Relaxed structures: Pm-3m TbZn(110) on P-31m Ta2N(10-10)

3 cells of TbZn(110) on 2 of Ta2N(10-10), with [1-10] along [0001]; the film is strained by −0.8% and −1.8% in the plane and +0.9% along its normal. The learned potential PET-MAD placed the film on the substrate, for up to three pairs of terminations. DFT then relaxed up to 6 Å on each side of the interface, with the rest of the substrate held and the rest of the film rigid, and the same atoms of each slab alone.

The interface (18 N, 36 Ta, 15 Tb and 15 Zn atoms), relaxed in r2SCAN+rVV10:
84
Lattice="4.9232 0 0 0 10.5583 0 0 0 38.4" pbc="T T F"
N 2.459 2.641 6.864
N 2.459 7.92 6.864
Ta 3.489 0.927 7.018
Ta 1.423 4.347 7.01
Ta 3.489 6.206 7.018
Ta 1.423 9.627 7.01
N 0 0.001 8.323
N 0 5.28 8.323
Ta 1.209 1.736 8.393
Ta 3.714 3.539 8.39
Ta 1.209 7.015 8.393
Ta 3.714 8.819 8.39
Ta 3.705 0.862 9.922
N 2.462 2.643 9.916
Ta 1.208 4.417 9.922
Ta 3.705 6.142 9.922
N 2.462 7.922 9.916
Ta 1.208 9.696 9.922
Ta 1.22 1.767 11.45
Ta 3.703 3.51 11.448
N 2.462 5.278 11.446
Ta 1.22 7.046 11.45
Ta 3.703 8.789 11.448
N 2.462 10.557 11.446
Ta 3.71 0.88 12.971
N 0 2.64 12.971
Ta 1.213 4.399 12.971
Ta 3.71 6.159 12.971
N 0 7.919 12.971
Ta 1.213 9.678 12.971
N 2.457 -0.001 14.478
Ta 1.222 1.775 14.497
Ta 3.712 3.522 14.505
N 2.462 5.279 14.51
Ta 1.214 7.037 14.498
Ta 3.708 8.785 14.494
Ta 3.72 0.874 15.981
N 2.467 2.642 16.032
Ta 3.723 6.144 16.041
N 2.447 7.897 16.017
Ta 1.227 9.688 16.01
Ta 1.229 4.412 16.064
Ta 3.735 8.772 17.534
N 0.027 10.553 17.506
Ta 1.18 1.766 17.585
Ta 3.741 3.503 17.593
N 0.028 5.258 17.64
Ta 1.218 7.018 17.581
Ta 3.481 0.771 18.818
N 2.478 2.595 19.033
Ta 3.564 6.18 18.982
Ta 1.216 9.609 18.979
Ta 1.378 4.352 19.083
N 2.478 7.962 19.073
Zn 1.079 6.908 20.572
Tb 3.608 9.053 20.967
Zn 1.088 0.68 21.081
Tb 3.626 2.661 21.098
Zn 1.206 4.274 21.713
Tb 3.681 5.82 21.924
Tb 1.183 9.436 23.596
Zn 3.659 0.588 23.831
Tb 1.177 2.385 23.886
Zn 3.641 7.864 24.048
Zn 3.631 4.021 24.063
Tb 1.179 6.038 24.113
Zn 1.189 0.659 26.487
Tb 3.651 2.419 26.487
Zn 1.189 4.178 26.487
Tb 3.651 5.938 26.487
Zn 1.189 7.698 26.487
Tb 3.651 9.457 26.487
Tb 1.191 2.416 28.988
Tb 1.191 5.935 28.988
Tb 1.191 9.455 28.988
Zn 3.656 0.659 29.096
Zn 3.656 4.178 29.096
Zn 3.656 7.698 29.096
Zn 1.19 0.656 31.43
Zn 1.19 4.176 31.43
Zn 1.19 7.695 31.43
Tb 3.654 2.416 31.573
Tb 3.654 5.935 31.573
Tb 3.654 9.455 31.573

The strained slab of Pm-3m TbZn(110) alone (15 Tb and 15 Zn atoms), relaxed in r2SCAN+rVV10:
30
Lattice="4.9232 0 0 0 10.5583 0 0 0 24" pbc="T T F"
Tb 3.67 2.389 7.027
Tb 3.67 5.909 7.027
Tb 3.67 9.428 7.027
Zn 1.208 0.63 7.083
Zn 1.208 4.149 7.083
Zn 1.208 7.669 7.083
Zn 3.671 0.63 9.446
Zn 3.671 4.149 9.446
Zn 3.671 7.669 9.446
Tb 1.209 2.389 9.516
Tb 1.209 5.909 9.516
Tb 1.209 9.428 9.516
Zn 1.208 0.63 11.999
Tb 3.669 2.39 11.999
Zn 1.208 4.149 11.999
Tb 3.669 5.909 11.999
Zn 1.208 7.669 11.999
Tb 3.669 9.429 11.999
Tb 1.21 2.387 14.499
Tb 1.21 5.906 14.499
Tb 1.21 9.426 14.499
Zn 3.675 0.63 14.607
Zn 3.675 4.149 14.607
Zn 3.675 7.669 14.607
Zn 1.209 0.627 16.942
Zn 1.209 4.147 16.942
Zn 1.209 7.666 16.942
Tb 3.673 2.387 17.084
Tb 3.673 5.907 17.084
Tb 3.673 9.426 17.084
